Relaxed surfaces of Ga2SeS2 (Imm2)

Miller indices refer to the conventional cell with roughly a = 3.7 Å, b = 11.5 Å, c = 5.5 Å. A slab's termination, or an adsorbate's site, needn't be the most stable one. Unless it was free, the lattice is the bulk crystal's, which may come from another functional.

A (130) slab (12 Ga, 12 S and 6 Se atoms), relaxed in r2SCAN+rVV10:
30
Lattice="5.3559 0 0 -2.6779 7.9233 0 0 0 29.7015" pbc="T T F"
Se 1.402 0.39 7.989
S 1.397 5.136 8.156
S 3.991 2.736 8.25
Ga 3.068 6.412 8.662
Ga -0.075 1.477 9.501
Ga 2.526 3.757 9.544
Se -1.369 5.396 10.743
S 3.931 0.071 10.881
S 1.169 2.707 11.049
Ga 2.657 1.448 12.248
Ga 2.634 6.71 12.188
Se 4.087 2.831 13.48
S 1.248 5.427 13.526
S 1.255 0.132 13.559
Ga 2.667 4.103 14.803
Ga -0.011 6.815 14.899
S 1.255 2.863 16.142
Se 4.087 0.163 16.222
S -1.43 5.491 16.175
Ga 2.657 1.546 17.453
Ga -0.044 4.208 17.514
S 1.169 0.287 18.652
S 3.931 2.923 18.821
Se 1.309 5.522 18.958
Ga -0.075 1.517 20.201
Ga -0.152 7.161 20.158
Ga 0.39 4.506 21.039
S 3.991 0.259 21.451
S -1.281 5.782 21.545
Se 1.402 2.605 21.712

A (110) slab (8 Ga, 8 S and 4 Se atoms), relaxed in r2SCAN+rVV10:
20
Lattice="5.3559 0 0 -2.6779 5.9685 0 0 0 26.7911" pbc="T T F"
S 3.927 2.628 6.988
Se 1.311 0.292 7.7
Ga 2.959 4.263 8.055
Ga -0.093 1.925 8.624
S 1.217 3.738 9.437
S 3.942 1.293 10.468
Ga 2.645 3.097 11.145
Se -1.27 4.888 11.558
Ga -0.014 0.656 12.182
S 1.246 2.483 12.869
S 3.924 0.074 13.923
Ga 2.663 1.9 14.61
Se -1.27 3.637 15.233
Ga 2.645 5.428 15.646
S 1.264 1.263 16.324
S 1.217 4.786 17.354
Ga 2.585 0.631 18.167
Ga 2.959 4.261 18.736
Se 3.989 2.264 19.091
S -1.429 5.897 19.803

A (100) slab (12 Ga, 12 S and 6 Se atoms), relaxed in r2SCAN+rVV10 with the first 10 atoms held:
30
Lattice="5.3559 0 0 0 11.3541 0 0 0 23.1519" pbc="T T F"
Se 1.423 0 10.655
Ga 0.002 1.835 10.655
S 1.263 3.785 10.655
S 1.263 7.569 10.655
Ga 0.002 9.519 10.655
S 3.941 1.892 12.497
Ga 2.68 3.842 12.497
Se 4.101 5.677 12.497
Ga 2.68 7.513 12.497
S 3.941 9.462 12.497
Se 0.552 0 5.94
S 1.386 3.591 6.875
S 1.386 7.763 6.875
Ga 0.188 1.832 7.299
Ga 0.188 9.522 7.299
Se 4.074 5.677 8.609
Ga 2.606 3.869 8.736
Ga 2.606 7.485 8.736
S 3.908 1.842 8.868
S 3.908 9.512 8.868
S 1.23 3.835 14.284
S 1.23 7.519 14.284
Ga 5.284 1.808 14.416
Ga 5.284 9.546 14.416
Se 1.396 0 14.543
Ga 2.866 3.845 15.853
Ga 2.866 7.509 15.853
S 4.064 2.086 16.277
S 4.064 9.269 16.277
Se 3.23 5.677 17.212

A (110) slab (12 Ga, 12 S and 6 Se atoms), relaxed in r2SCAN+rVV10 with the first 10 atoms held:
30
Lattice="5.3559 0 0 -2.6779 5.9685 0 0 0 33.8008" pbc="T T F"
S 3.941 0.094 13.98
Ga 2.68 1.948 14.581
Se -1.255 3.694 15.148
Ga 2.68 5.44 15.715
S 1.263 1.325 16.316
S 1.263 4.925 17.484
Ga 2.68 0.81 18.086
Se 4.101 2.556 18.653
Ga 2.68 4.302 19.219
S 1.263 0.188 19.821
S 3.924 2.626 7.001
Se 1.309 0.296 7.694
Ga 2.957 4.268 8.059
Ga -0.096 1.919 8.635
S 1.211 3.74 9.438
S 3.935 1.285 10.482
Ga 2.644 3.098 11.138
Se -1.278 4.898 11.522
Ga -0.024 0.644 12.2
S 1.237 2.486 12.859
S 1.237 3.764 20.942
Ga -0.024 5.606 21.601
Se 4.078 1.352 22.279
Ga 2.644 3.152 22.662
S -1.421 4.965 23.319
S 1.211 2.51 24.362
Ga -0.096 4.331 25.166
Ga 2.957 1.982 25.741
Se 1.309 5.954 26.106
S -1.432 3.624 26.8
